Relaxed point defects in Al7Te8Sb2 (P1)

Each is one defect in a periodic cell, named by the atoms that it adds and removes. Nearby atoms may have rearranged, and its site needn't be the most stable one. Unless it was free, the lattice is the bulk crystal's, which may come from another functional.

Al in place of one Te atom (Al29Sb8Te31, charge +5), loosely relaxed in r2SCAN+rVV10:
68
Lattice="0.0763 10.3131 10.2483 10.2985 -10.296 0.0413 10.3619 0.0866 -10.3119" pbc="T T T"
Al 18.194 -6.672 -8.567
Te 9.739 2.203 -7.309
Te 17.315 -4.872 -6.968
Te 13.913 -6.748 -6.719
Al 12.062 -2.297 -6.725
Te 9.633 -1.483 -5.817
Sb 14.068 -2.922 -5.102
Te 12.028 1.077 -4.287
Te 10.81 -5.633 -4.098
Al 9.815 -3.294 -3.906
Al 16.54 -0.765 -3.412
Te 17.396 -3.346 -3.288
Al 12.932 -1.296 -3.338
Al 6.297 -0.62 -3.33
Te 7.234 -3.194 -3.083
Sb 15.361 -6.471 -2.865
Te 8.374 0.87 -2.675
Al 13.67 1.809 -2.388
Al 13.821 -8.517 -2.213
Te 11.076 -2.396 -1.787
Te 11.169 7.745 -1.782
Te 14.729 -0.466 -1.52
Te 4.475 -0.59 -1.376
Al 6.934 2.694 -1.383
Sb 14.59 -4.667 -0.759
Al 17.163 -3.963 -0.693
Al 9.486 -0.546 -0.668
Te 8.788 -5.929 -0.611
Al 19.833 -0.589 -0.613
Al 6.88 -4.078 -0.495
Te 8.74 4.469 -0.484
Te 12.229 2.812 -0.434
Te 12.156 -7.563 -0.23
Te 17.897 -1.836 0.747
Te 7.615 -1.873 0.77
Al 10.925 0.895 0.906
Te 16.478 1.836 0.892
Al 4.265 3.558 0.899
Al 14.429 3.571 0.886
Al 0.523 0.746 0.97
Te 6.143 1.695 1.011
Te 11.226 -4.108 1.663
Al 7.93 3.456 1.822
Te 11.228 6.118 1.853
Te 2.591 -0.523 1.952
Te 13.008 -0.404 1.964
Al 11.608 -6.595 2.358
Al 8.806 -3.361 2.608
Al 8.889 7.141 2.6
Te 9.829 2.139 3.037
Te 6.865 5.494 3.196
Al 12.155 -2.396 3.438
Te 3.588 3.479 3.527
Al 11.392 4.204 3.671
Al 3.499 0.809 4.088
Al 13.862 0.95 4.11
Te 9.769 -1.542 4.332
Sb 5.528 -0.885 4.35
Sb 5.686 9.613 4.36
Sb 3.851 7.546 5.156
Al 5.712 5.618 5.636
Te 12.142 0.93 6.201
Al 9.326 -2.362 6.743
Al 2.726 8.922 7.162
Sb 5.092 3.733 7.497
Te 8.37 0.602 7.565
Al 7.085 2.582 8.864
Sb 4.387 5.614 9.551

Al in place of one Te atom (Al29Sb8Te31, charge -1), relaxed in r2SCAN+rVV10:
68
Lattice="0.0763 10.3131 10.2483 10.2985 -10.296 0.0413 10.3619 0.0866 -10.3119" pbc="T T T"
Al 18.285 -6.691 -8.517
Te 9.86 2.198 -7.312
Te 17.51 -4.888 -6.868
Te 13.983 -6.792 -6.773
Al 12.171 -2.273 -6.805
Te 9.791 -1.512 -5.905
Sb 14.173 -2.893 -5.166
Te 11.263 -5.439 -4.2
Te 12.188 1.038 -4.233
Te 11.079 4.847 -4.174
Al 9.597 -3.462 -4.028
Al 6.351 -0.826 -3.449
Al 16.733 -0.734 -3.419
Te 17.568 -3.281 -3.293
Al 12.995 -1.364 -3.329
Al 7.283 -3.162 -3.099
Sb 15.42 -6.425 -2.875
Te 8.362 0.851 -2.716
Al 13.905 1.844 -2.353
Al 13.794 -8.452 -2.276
Te 11.043 -2.416 -1.879
Te 14.849 -0.552 -1.558
Te 4.484 -0.492 -1.542
Al 6.98 2.693 -1.433
Al 6.858 -4.133 -0.83
Sb 14.747 -4.62 -0.728
Al 17.318 -3.939 -0.74
Al 9.485 -0.566 -0.737
Al 19.93 -0.448 -0.697
Te 8.788 -5.972 -0.555
Te 8.853 4.449 -0.612
Te 12.251 -7.503 -0.355
Te 12.301 2.711 -0.444
Te 7.66 -1.957 0.649
Te 18.075 -1.828 0.69
Al 0.641 0.886 0.908
Al 10.911 0.858 0.853
Al 14.508 3.507 0.863
Al 4.172 3.581 0.885
Te 6.2 1.834 1.003
Te 16.558 1.795 0.968
Te 11.408 6.13 1.738
Te 11.309 -4.232 1.846
Al 7.99 3.658 1.774
Te 2.697 -0.453 1.903
Te 12.963 -0.436 1.911
Al 9.038 7.097 2.527
Al 8.888 -3.3 2.556
Te 9.859 2.198 2.941
Al 12.165 -2.339 3.547
Te 3.665 3.504 3.516
Te 7.263 5.468 3.46
Al 11.495 4.22 3.578
Al 1.071 4.169 3.654
Al 13.873 0.918 4.046
Al 3.582 0.862 4.067
Sb 5.654 9.616 4.273
Te 9.739 -1.571 4.418
Sb 5.62 -0.826 4.36
Sb 3.929 7.425 5.123
Te 12.146 1.037 6.087
Al 9.771 -3.299 6.421
Al 2.772 8.986 6.939
Sb 5.122 3.857 7.421
Te 8.382 0.783 7.593
Te 0.851 7.897 8.452
Al 6.978 2.644 8.887
Sb 4.387 5.557 9.634

Al in place of one Te atom (Al29Sb8Te31, charge -3), loosely relaxed in r2SCAN+rVV10:
68
Lattice="0.0763 10.3131 10.2483 10.2985 -10.296 0.0413 10.3619 0.0866 -10.3119" pbc="T T T"
Al 18.301 -6.647 -8.544
Te 9.894 2.322 -7.366
Te 17.421 -4.891 -6.905
Te 13.848 -6.677 -6.816
Al 12.094 -2.26 -6.791
Te 9.673 -1.491 -5.898
Sb 16.538 -9.266 -5.393
Sb 14.114 -2.92 -5.177
Te 12.133 1.057 -4.271
Te 10.897 -5.52 -4.216
Al 20.308 -3.482 -3.967
Al 9.687 -3.26 -3.921
Al 11.751 4.923 -3.824
Te 7.103 -3.218 -3.388
Al 12.998 -1.324 -3.374
Al 16.711 -0.771 -3.428
Al 6.434 -0.581 -3.421
Te 17.606 -3.25 -3.308
Sb 15.563 -6.679 -3.086
Te 8.604 0.708 -2.443
Al 13.806 1.895 -2.383
Al 13.887 -8.6 -2.345
Te 11.146 -2.507 -1.836
Te 11.05 8.058 -1.733
Te 4.501 -0.684 -1.573
Te 14.8 -0.51 -1.59
Al 7.069 2.635 -1.468
Sb 14.769 -4.734 -0.842
Al 6.897 -3.983 -0.822
Al 17.266 -3.941 -0.793
Te 8.744 -5.895 -0.656
Te 8.874 4.481 -0.699
Al 19.82 -0.395 -0.637
Te 12.295 -7.584 -0.476
Al 9.707 -0.684 -0.47
Te 12.293 2.673 -0.375
Te 7.679 -1.95 0.718
Te 17.931 -1.807 0.727
Al 4.175 3.559 0.815
Al 14.5 3.611 0.829
Al 0.566 0.961 0.885
Te 6.204 1.784 0.918
Te 16.541 1.885 0.919
Al 11.239 0.695 1.08
Al 8.017 3.583 1.637
Te 11.298 6.182 1.73
Te 11.263 -4.204 1.813
Te 2.581 -0.465 1.89
Te 13.287 -0.562 2.212
Al 8.91 7.078 2.51
Al 8.899 -3.341 2.632
Te 9.864 2.143 2.911
Te 7.2 5.339 3.33
Te 3.694 3.473 3.418
Al 11.361 4.25 3.543
Al 12.043 -2.441 3.675
Al 3.529 0.898 4.004
Al 1.078 4.368 3.965
Al 14.115 1.026 4.215
Te 9.628 -1.545 4.407
Sb 5.531 -0.834 4.357
Sb 3.211 6.728 5.473
Te 12.201 0.917 6.069
Al 2.636 8.788 6.995
Sb 5.079 3.807 7.293
Te 8.333 0.792 7.584
Al 6.929 2.676 8.814
Sb 4.4 5.594 9.449

Al in place of one Te atom (Al29Sb8Te31, charge +2, atomic moments summing to 0.4 μB), relaxed in r2SCAN+rVV10:
68
Lattice="0.0763 10.3131 10.2483 10.2985 -10.296 0.0413 10.3619 0.0866 -10.3119" pbc="T T T"
Al 18.359 -6.733 -8.582
Te 9.855 2.016 -7.444
Te 13.996 -6.753 -6.722
Te 17.702 -4.938 -6.718
Al 12.164 -2.298 -6.709
Te 9.753 -1.534 -5.812
Al 20.077 -5.067 -5.396
Sb 14.158 -2.892 -5.052
Te 12.185 1.093 -4.175
Te 11.074 -5.497 -4.069
Al 9.794 -3.281 -3.824
Al 19.992 -3.007 -3.787
Al 6.385 -0.778 -3.398
Te 7.21 -3.333 -3.289
Al 16.709 -0.646 -3.343
Te 17.478 -3.211 -3.183
Al 13.032 -1.303 -3.245
Sb 15.437 -6.428 -2.863
Te 8.394 0.823 -2.686
Al 13.857 -8.485 -2.26
Al 13.921 1.857 -2.282
Te 11.122 -2.373 -1.712
Te 4.511 -0.582 -1.513
Te 14.858 -0.513 -1.458
Al 6.983 2.692 -1.411
Al 6.943 -4.014 -0.758
Sb 14.744 -4.641 -0.699
Al 19.972 -0.587 -0.736
Al 7.017 6.335 -0.661
Te 8.83 -5.887 -0.575
Al 9.539 -0.487 -0.642
Te 8.879 4.439 -0.649
Te 12.325 2.816 -0.417
Te 12.288 -7.564 -0.347
Te 7.595 -1.866 0.711
Te 7.812 8.478 0.699
Al 0.746 0.729 0.793
Al 10.97 0.968 0.929
Al 4.215 3.552 0.896
Al 14.523 3.617 0.887
Te 6.221 1.798 1.011
Te 16.559 1.861 0.992
Al 8.022 3.629 1.742
Te 11.399 6.123 1.835
Te 11.288 -4.186 1.89
Te 13.011 -0.387 1.941
Te 2.732 -0.523 1.977
Al 8.904 -3.131 2.553
Al 9.006 7.051 2.591
Te 9.864 2.221 3.01
Te 7.164 5.427 3.346
Al 1.155 3.905 3.386
Al 12.187 -2.249 3.58
Te 3.705 3.485 3.572
Al 11.484 4.239 3.693
Al 3.583 0.825 4.133
Al 13.953 0.933 4.093
Sb 5.689 9.52 4.312
Te 9.729 -1.443 4.437
Sb 5.622 -0.846 4.434
Sb 3.906 7.358 5.108
Te 12.196 1.01 6.121
Al 2.804 8.937 6.929
Sb 5.178 3.792 7.39
Te 8.444 0.771 7.631
Te 0.936 7.719 8.442
Al 7.03 2.644 8.89
Sb 4.465 5.603 9.524

Al in place of one Te atom (Al29Sb8Te31, charge +4, atomic moments summing to 0.4 μB), loosely relaxed in r2SCAN+rVV10:
68
Lattice="0.0763 10.3131 10.2483 10.2985 -10.296 0.0413 10.3619 0.0866 -10.3119" pbc="T T T"
Al 18.188 -6.657 -8.547
Te 9.737 2.194 -7.319
Te 17.34 -4.906 -6.885
Te 13.934 -6.773 -6.677
Al 12.081 -2.275 -6.722
Te 9.642 -1.502 -5.851
Sb 14.071 -2.905 -5.09
Te 12.038 1.085 -4.225
Te 10.903 -5.564 -4.116
Al 9.714 -3.311 -3.923
Al 16.503 -0.779 -3.364
Al 6.281 -0.74 -3.351
Te 17.405 -3.326 -3.299
Al 12.896 -1.323 -3.311
Te 7.123 -3.329 -3.215
Sb 15.374 -6.451 -2.853
Te 8.339 0.783 -2.685
Al 13.664 1.755 -2.276
Al 13.824 -8.497 -2.221
Te 10.997 -2.413 -1.802
Te 11.16 7.761 -1.834
Te 14.695 -0.553 -1.46
Te 4.456 -0.582 -1.402
Al 6.953 2.673 -1.423
Sb 14.664 -4.639 -0.723
Al 17.239 -3.956 -0.696
Te 8.804 4.452 -0.65
Te 8.79 -5.96 -0.608
Al 6.887 -4.084 -0.642
Al 19.906 -0.562 -0.64
Al 9.475 -0.538 -0.633
Te 12.229 2.801 -0.362
Te 12.229 -7.516 -0.206
Te 7.588 -1.924 0.713
Te 17.988 -1.808 0.7
Al 0.57 0.794 0.949
Al 4.33 3.591 0.925
Al 14.452 3.553 0.943
Al 10.894 0.912 0.959
Te 6.2 1.734 1.001
Te 16.496 1.802 0.95
Te 11.196 -4.082 1.707
Al 8.002 3.546 1.709
Te 11.36 6.137 1.805
Te 2.616 -0.471 1.987
Te 12.978 -0.39 1.986
Al 11.608 -6.567 2.387
Al 8.994 7.124 2.51
Al 8.761 -3.359 2.618
Te 9.807 2.209 3.045
Te 7.041 5.507 3.121
Al 12.086 -2.341 3.49
Te 3.622 3.53 3.581
Al 11.424 4.235 3.654
Al 13.853 0.933 4.14
Al 3.51 0.832 4.154
Te 9.679 -1.482 4.301
Sb 5.639 9.55 4.34
Sb 5.536 -0.859 4.392
Sb 3.775 7.509 5.156
Al 5.464 5.317 5.411
Te 12.119 0.967 6.209
Al 9.264 -2.176 6.758
Al 2.707 8.948 7.123
Te 8.351 0.618 7.561
Sb 5.005 3.697 7.616
Al 7.045 2.579 8.915
Sb 4.379 5.603 9.652

Al in place of one Te atom (Al29Sb8Te31, charge -2, atomic moments summing to 0.3 μB), loosely relaxed in r2SCAN+rVV10:
68
Lattice="0.0763 10.3131 10.2483 10.2985 -10.296 0.0413 10.3619 0.0866 -10.3119" pbc="T T T"
Al 18.274 -6.647 -8.54
Te 9.874 2.256 -7.392
Te 13.837 -6.664 -6.807
Te 17.461 -4.916 -6.843
Al 12.086 -2.269 -6.789
Te 9.672 -1.499 -5.888
Sb 16.511 -9.226 -5.353
Sb 14.095 -2.906 -5.156
Te 12.14 1.081 -4.253
Te 10.906 -5.515 -4.2
Al 9.687 -3.263 -3.908
Al 20.153 -3.267 -3.812
Te 7.101 -3.223 -3.391
Al 12.984 -1.315 -3.351
Al 16.686 -0.742 -3.422
Al 6.451 -0.584 -3.41
Te 17.536 -3.251 -3.28
Sb 15.574 -6.715 -3.115
Te 8.621 0.706 -2.432
Al 13.857 1.857 -2.357
Al 13.89 -8.608 -2.336
Te 11.147 -2.501 -1.822
Te 4.519 -0.681 -1.557
Te 14.8 -0.529 -1.556
Al 7.076 2.631 -1.484
Sb 14.755 -4.725 -0.845
Al 6.896 -3.964 -0.822
Al 17.252 -3.969 -0.745
Te 8.886 4.475 -0.716
Te 8.726 -5.895 -0.638
Al 19.791 -0.396 -0.633
Te 12.299 -7.586 -0.46
Al 9.706 -0.688 -0.458
Te 12.315 2.668 -0.386
Te 17.928 -1.816 0.737
Te 7.686 -1.957 0.752
Al 4.211 3.548 0.778
Al 14.499 3.621 0.847
Al 0.59 0.926 0.855
Te 6.23 1.77 0.909
Te 16.526 1.875 0.93
Al 11.234 0.707 1.074
Al 8.037 3.576 1.632
Te 11.302 6.169 1.737
Te 11.279 -4.224 1.818
Te 2.594 -0.479 1.894
Te 13.276 -0.559 2.21
Al 8.92 7.071 2.516
Al 8.907 -3.359 2.66
Te 9.875 2.141 2.91
Te 7.21 5.332 3.322
Te 3.744 3.431 3.397
Al 11.353 4.253 3.561
Al 12.061 -2.451 3.686
Al 1.156 4.166 3.72
Al 3.535 0.858 4.024
Al 14.098 1.041 4.21
Te 9.644 -1.544 4.435
Sb 5.544 -0.855 4.355
Sb 3.302 6.762 5.451
Te 12.199 0.916 6.083
Al 1.152 5.085 6.073
Al 2.684 8.8 6.981
Sb 5.077 3.817 7.317
Te 8.326 0.791 7.584
Te 0.738 7.995 8.604
Al 6.92 2.672 8.828
Sb 4.401 5.606 9.473

Sb in place of one Al atom (Al27Sb9Te32, charge +2), relaxed in r2SCAN+rVV10:
68
Lattice="0.0763 10.3131 10.2483 10.2985 -10.296 0.0413 10.3619 0.0866 -10.3119" pbc="T T T"
Al 18.269 -6.611 -8.568
Te 9.79 2.285 -7.295
Te 17.348 -4.713 -7.073
Te 13.93 -6.772 -6.762
Al 12.113 -2.26 -6.773
Te 9.694 -1.502 -5.865
Sb 14.156 -2.925 -5.193
Te 12.158 1.035 -4.2
Te 11.135 4.892 -4.155
Te 10.884 -5.558 -4.115
Al 9.685 -3.292 -3.94
Al 20.139 -3.197 -3.824
Al 13.106 -1.317 -3.379
Al 6.296 -0.762 -3.368
Al 16.746 -0.734 -3.441
Te 17.555 -3.29 -3.325
Te 7.173 -3.273 -3.202
Sb 15.377 -6.439 -2.945
Te 8.324 0.924 -2.757
Al 13.928 1.848 -2.358
Al 13.799 -8.486 -2.252
Te 11.229 -2.561 -1.857
Te 4.476 -0.558 -1.468
Te 14.87 -0.536 -1.55
Al 6.914 2.79 -1.404
Sb 14.743 -4.665 -0.767
Al 17.302 -3.905 -0.761
Al 6.937 -4.053 -0.672
Sb 9.624 -0.498 -0.675
Al 19.859 -0.418 -0.68
Te 8.809 -5.92 -0.624
Te 8.845 4.469 -0.648
Te 12.309 2.839 -0.494
Te 12.229 -7.528 -0.363
Te 18.006 -1.804 0.706
Te 7.67 -1.911 0.831
Al 0.545 0.927 0.924
Te 16.544 1.883 0.936
Al 4.133 3.562 0.889
Al 14.526 3.635 0.855
Te 6.182 1.821 0.971
Al 11.174 1.1 1.062
Al 7.951 3.673 1.719
Te 11.336 6.13 1.804
Te 11.342 -4.214 1.87
Te 13.049 -0.46 1.933
Te 2.579 -0.442 1.926
Al 8.931 7.073 2.536
Al 9.003 -3.309 2.691
Te 9.787 2.204 2.993
Te 7.142 5.433 3.385
Te 3.67 3.489 3.522
Al 12.152 -2.323 3.609
Al 11.439 4.246 3.645
Al 1.096 4.175 3.681
Al 3.53 0.86 4.058
Al 13.93 0.923 4.105
Sb 5.567 -0.836 4.344
Sb 5.672 9.529 4.332
Te 9.745 -1.53 4.483
Sb 3.881 7.368 5.173
Te 12.167 1.006 6.104
Al 2.734 8.936 6.993
Sb 5.114 3.856 7.344
Te 8.379 0.798 7.565
Te 0.817 7.91 8.539
Al 6.971 2.672 8.822
Sb 4.428 5.638 9.521

Sb in place of one Al atom (Al27Sb9Te32, charge +4), loosely relaxed in r2SCAN+rVV10:
68
Lattice="0.0763 10.3131 10.2483 10.2985 -10.296 0.0413 10.3619 0.0866 -10.3119" pbc="T T T"
Al 18.375 -6.707 -8.689
Te 17.218 -4.638 -7.568
Te 9.788 2.3 -7.249
Te 14.15 -6.836 -6.889
Al 12.122 -2.307 -6.855
Te 9.729 -1.613 -5.846
Sb 14.15 -2.796 -5.236
Te 11.823 -5.312 -4.342
Te 12.076 1 -4.213
Te 11.2 4.937 -4.147
Sb 9.497 -3.788 -3.979
Al 20.113 -3.199 -3.838
Te 17.527 -3.352 -3.386
Al 16.712 -0.794 -3.427
Al 12.968 -1.376 -3.347
Al 6.142 -0.815 -3.138
Sb 15.421 -6.474 -2.904
Te 6.395 -3.486 -2.719
Te 8.287 0.73 -2.746
Al 13.912 1.706 -2.435
Al 13.69 -8.379 -2.264
Te 11.082 -2.541 -1.858
Te 11.108 7.987 -1.745
Te 14.814 -0.65 -1.554
Al 6.963 2.654 -1.417
Te 4.284 -0.416 -1.34
Te 8.774 -5.881 -0.768
Sb 14.737 -4.659 -0.777
Al 17.307 -3.989 -0.806
Al 9.659 -0.497 -0.815
Al 19.804 -0.449 -0.614
Te 8.855 4.402 -0.631
Te 12.452 2.863 -0.547
Te 12.135 -7.451 -0.352
Al 6.963 -4.065 -0.037
Te 17.96 -1.893 0.728
Te 7.781 -1.646 0.722
Al 14.684 3.504 0.734
Al 11.139 0.93 0.816
Te 16.664 1.786 0.805
Al 0.524 0.953 0.936
Al 4.116 3.57 0.877
Te 6.165 1.847 1.019
Te 11.426 6.111 1.682
Te 11.278 -4.208 1.813
Al 8.03 3.597 1.77
Te 13.146 -0.456 1.906
Te 2.551 -0.409 1.944
Al 8.957 -3.133 2.538
Al 9.018 7.02 2.476
Te 9.958 2.146 2.897
Al 11.642 4.138 3.433
Al 12.091 -2.288 3.472
Te 3.666 3.534 3.506
Te 7.412 5.342 3.6
Al 1.109 4.222 3.667
Al 3.488 0.887 4.086
Al 14.026 0.861 4.072
Sb 5.618 -0.716 4.338
Te 9.728 -1.531 4.471
Sb 5.713 9.39 4.483
Sb 3.68 7.488 5.248
Te 12.164 1.072 6.017
Sb 5.19 3.546 7.073
Al 2.612 9.056 7.117
Te 8.42 0.68 7.539
Al 7.043 2.601 8.701
Sb 4.265 5.48 8.983

Sb in place of one Al atom (Al27Sb9Te32, charge -2), loosely relaxed in r2SCAN+rVV10:
68
Lattice="0.0763 10.3131 10.2483 10.2985 -10.296 0.0413 10.3619 0.0866 -10.3119" pbc="T T T"
Al 18.33 -6.648 -8.547
Te 9.883 2.194 -7.392
Te 17.536 -4.865 -6.889
Te 14.062 -6.789 -6.754
Al 12.219 -2.289 -6.771
Te 9.756 -1.639 -5.923
Sb 14.222 -2.917 -5.136
Te 10.802 -5.628 -4.25
Te 12.203 0.959 -4.166
Te 11.042 4.825 -4.147
Al 9.814 -3.299 -3.883
Al 16.807 -0.791 -3.403
Te 7.241 -3.307 -3.292
Al 13.113 -1.399 -3.273
Al 6.432 -0.724 -3.287
Sb 15.702 -6.754 -3.155
Te 17.635 -3.297 -3.186
Te 8.465 0.841 -2.545
Al 13.939 1.812 -2.318
Al 13.944 -8.507 -2.191
Te 11.184 -2.465 -1.775
Te 14.932 -0.565 -1.509
Sb 14.658 -4.815 -1.372
Te 4.534 -0.631 -1.431
Al 6.966 2.685 -1.231
Al 6.994 -4.012 -0.743
Al 20.054 -0.412 -0.735
Te 8.835 -5.922 -0.612
Al 9.653 -0.566 -0.619
Al 17.018 -3.853 -0.506
Te 12.344 -7.441 -0.376
Te 12.352 2.765 -0.443
Te 8.634 4.575 -0.277
Te 7.742 -1.907 0.732
Te 7.953 8.576 0.657
Al 0.737 0.957 0.809
Al 4.346 3.93 0.848
Te 16.601 1.853 0.94
Al 14.558 3.592 0.853
Al 11.059 0.902 0.961
Te 5.986 1.861 0.997
Te 11.667 6.113 1.735
Te 11.371 -4.241 1.897
Te 2.678 -0.463 1.948
Te 13.126 -0.439 1.976
Te 5.458 6.285 1.972
Al 9.177 6.926 2.358
Sb 7.733 4.625 2.516
Al 8.972 -3.301 2.618
Te 9.944 2.205 2.932
Te 3.63 3.418 3.546
Al 11.542 4.163 3.545
Al 12.231 -2.322 3.582
Al 1.103 4.126 3.698
Al 3.576 0.839 4.091
Al 13.983 0.915 4.145
Te 9.798 -1.55 4.438
Sb 5.631 -0.837 4.388
Sb 5.728 9.544 4.431
Sb 3.921 7.371 5.201
Te 12.244 1.009 6.161
Al 9.788 -3.287 6.451
Al 2.821 8.944 7
Sb 5.181 3.765 7.339
Te 8.441 0.78 7.558
Te 0.898 7.863 8.477
Al 7.041 2.632 8.84
Sb 4.505 5.576 9.482

Sb in place of one Al atom (Al27Sb9Te32, charge -4), loosely relaxed in r2SCAN+rVV10:
68
Lattice="0.0763 10.3131 10.2483 10.2985 -10.296 0.0413 10.3619 0.0866 -10.3119" pbc="T T T"
Al 18.254 -6.586 -8.634
Te 9.788 2.257 -7.419
Te 14.012 -6.865 -6.852
Te 17.43 -4.828 -6.947
Al 11.954 -2.229 -6.678
Te 9.655 -1.445 -5.802
Sb 14.111 -2.779 -5.173
Te 12.142 1.073 -4.231
Te 10.984 4.867 -4.239
Te 12.201 -5.227 -3.965
Al 16.721 -0.647 -3.462
Al 6.278 -0.75 -3.382
Te 17.53 -3.211 -3.303
Te 7.172 -3.146 -3.297
Al 12.891 -1.36 -3.273
Sb 15.506 -6.43 -2.907
Te 8.337 0.837 -2.747
Al 13.755 -8.358 -2.361
Al 13.919 1.888 -2.417
Te 11.075 -2.471 -1.804
Te 14.857 -0.478 -1.6
Te 4.372 -0.439 -1.548
Al 7.048 2.721 -1.436
Al 6.893 -3.885 -0.861
Sb 14.817 -4.607 -0.786
Al 9.609 -0.599 -0.834
Te 8.761 -5.81 -0.666
Al 17.381 -3.82 -0.678
Al 19.786 -0.445 -0.689
Te 8.883 4.487 -0.669
Te 12.344 2.788 -0.511
Te 12.228 -7.477 -0.396
Te 7.68 -1.825 0.658
Al 10.929 0.905 0.73
Te 7.859 8.464 0.722
Al 0.601 0.874 0.835
Te 16.61 1.858 0.82
Al 4.179 3.603 0.823
Al 14.542 3.562 0.799
Te 6.197 1.853 0.954
Al 8.035 3.671 1.72
Te 11.249 -4.184 1.811
Te 12.953 -0.447 1.841
Te 2.59 -0.488 1.932
Te 11.247 6.037 2.061
Al 8.844 -3.251 2.538
Te 9.894 2.142 2.81
Te 6.914 5.497 3.104
Te 3.576 3.504 3.448
Al 12.108 -2.285 3.515
Al 1.005 4.193 3.587
Al 11.475 4.167 3.94
Al 9.26 6.373 3.945
Al 13.913 0.882 3.964
Al 3.505 0.866 4.05
Sb 5.626 -0.669 4.325
Sb 5.624 9.51 4.307
Te 9.679 -1.531 4.395
Sb 3.816 7.381 5.12
Sb 9.559 4.521 5.807
Te 12.154 1.075 6.001
Al 9.721 -3.251 6.412
Al 2.698 9.002 6.902
Sb 5.129 3.893 7.301
Te 8.423 0.832 7.506
Te 0.797 7.942 8.443
Al 7.025 2.724 8.739
Sb 4.441 5.606 9.526

Sb in place of one Al atom (Al27Sb9Te32, charge -6), relaxed in r2SCAN+rVV10:
68
Lattice="0.0763 10.3131 10.2483 10.2985 -10.296 0.0413 10.3619 0.0866 -10.3119" pbc="T T T"
Al 18.411 -6.654 -8.668
Te 9.944 2.214 -7.484
Te 17.605 -4.871 -7.011
Al 12.081 -2.403 -6.849
Te 14.201 -6.691 -6.695
Te 9.899 -1.233 -5.82
Sb 14.101 -2.905 -5.124
Te 10.825 -5.282 -4.505
Te 11.048 4.834 -4.352
Te 12.247 1.083 -4.095
Al 20.019 -3.258 -3.956
Al 9.787 -3.037 -3.931
Te 7.201 -3.312 -3.416
Al 16.812 -0.905 -3.401
Al 13.087 -1.317 -3.285
Al 6.276 -0.777 -3.316
Te 17.575 -3.369 -3.214
Sb 15.604 -6.625 -2.945
Te 8.394 0.705 -2.794
Al 14.053 1.818 -2.273
Al 13.919 -8.504 -2.176
Te 11.174 -2.356 -1.76
Te 4.366 -0.705 -1.496
Te 14.944 -0.596 -1.5
Al 7.131 2.622 -1.389
Te 9.138 4.205 -0.975
Al 7.126 -4.072 -0.877
Te 8.971 -5.986 -0.742
Sb 15.153 -4.887 -0.654
Al 20.061 -0.612 -0.672
Al 9.627 -0.395 -0.704
Te 12.547 2.858 -0.399
Te 12.497 -7.513 -0.24
Al 7.333 5.572 0.351
Te 7.848 -1.981 0.615
Te 7.942 8.306 0.573
Al 0.785 0.867 0.749
Te 6.264 1.305 0.702
Al 10.891 1.213 0.9
Te 16.719 1.808 0.902
Al 14.69 3.611 1.01
Al 4.947 3.489 1.148
Te 11.631 6.125 1.623
Te 11.489 -4.195 1.766
Te 12.965 -0.263 1.949
Te 2.694 -0.494 1.989
Al 9.075 -3.34 2.513
Te 5.712 6.625 2.64
Sb 7.192 4.195 2.73
Te 9.935 2.317 3.006
Al 8.371 7.193 2.993
Al 9.861 5.043 3.274
Al 12.191 -2.228 3.49
Al 1.194 4.142 3.523
Te 3.727 3.379 3.576
Al 3.557 0.802 4.121
Al 13.874 1.13 4.112
Te 9.74 -1.565 4.356
Sb 5.589 -0.869 4.412
Sb 5.542 9.684 4.451
Sb 3.762 7.472 5.197
Te 12.153 1.201 6.17
Al 2.615 9.078 6.909
Sb 5.294 3.745 7.34
Te 8.472 0.636 7.583
Te 0.859 7.772 8.352
Al 7.137 2.556 8.802
Sb 4.661 5.524 9.525

Sb in place of one Al atom (Al27Sb9Te32, charge +1, atomic moments summing to 0.6 μB), relaxed in r2SCAN+rVV10:
68
Lattice="0.0763 10.3131 10.2483 10.2985 -10.296 0.0413 10.3619 0.0866 -10.3119" pbc="T T T"
Al 18.262 -6.652 -8.508
Te 9.821 2.216 -7.315
Te 13.915 -6.802 -6.769
Te 17.424 -4.912 -6.813
Al 12.15 -2.281 -6.769
Te 9.741 -1.54 -5.83
Sb 14.197 -2.91 -5.18
Te 12.186 1.022 -4.215
Te 10.876 -5.594 -4.126
Te 11.092 4.833 -4.138
Al 9.765 -3.295 -3.854
Al 20.156 -3.222 -3.794
Al 6.352 -0.643 -3.466
Al 13.128 -1.322 -3.353
Al 16.778 -0.689 -3.422
Te 17.571 -3.24 -3.259
Te 7.228 -3.173 -3.149
Te 8.269 1.178 -3.059
Sb 15.287 -6.291 -2.92
Al 13.928 1.873 -2.365
Al 13.79 -8.421 -2.291
Te 11.277 -2.504 -1.782
Te 4.521 -0.488 -1.548
Te 14.899 -0.5 -1.548
Al 6.902 2.867 -1.528
Sb 9.42 -0.505 -0.808
Sb 14.709 -4.577 -0.678
Al 17.285 -3.873 -0.702
Al 19.905 -0.431 -0.678
Te 8.836 4.513 -0.67
Te 8.762 -5.879 -0.56
Al 6.898 -3.988 -0.634
Te 12.302 2.79 -0.487
Te 12.225 -7.512 -0.374
Te 18.057 -1.783 0.745
Al 0.604 0.903 0.911
Al 11.06 0.955 0.916
Te 6.19 1.852 0.864
Te 16.533 1.865 0.95
Al 4.133 3.578 0.875
Al 14.508 3.613 0.853
Te 7.583 -1.954 0.98
Al 7.967 3.661 1.686
Te 11.355 6.111 1.813
Te 11.271 -4.248 1.902
Te 2.633 -0.476 1.913
Te 12.994 -0.496 1.906
Al 8.962 7.056 2.565
Al 8.916 -3.379 2.773
Te 9.79 2.159 2.912
Te 7.171 5.406 3.384
Te 3.67 3.476 3.51
Al 12.136 -2.353 3.596
Al 11.413 4.193 3.636
Al 1.081 4.138 3.693
Al 3.556 0.849 4.049
Al 13.908 0.885 4.048
Sb 5.632 9.473 4.272
Sb 5.607 -0.818 4.363
Te 9.743 -1.569 4.52
Sb 3.865 7.339 5.164
Te 12.172 1.005 6.077
Al 2.76 8.949 6.968
Sb 5.143 3.859 7.351
Te 8.418 0.828 7.596
Te 0.866 7.904 8.54
Al 6.979 2.682 8.857
Sb 4.408 5.623 9.517
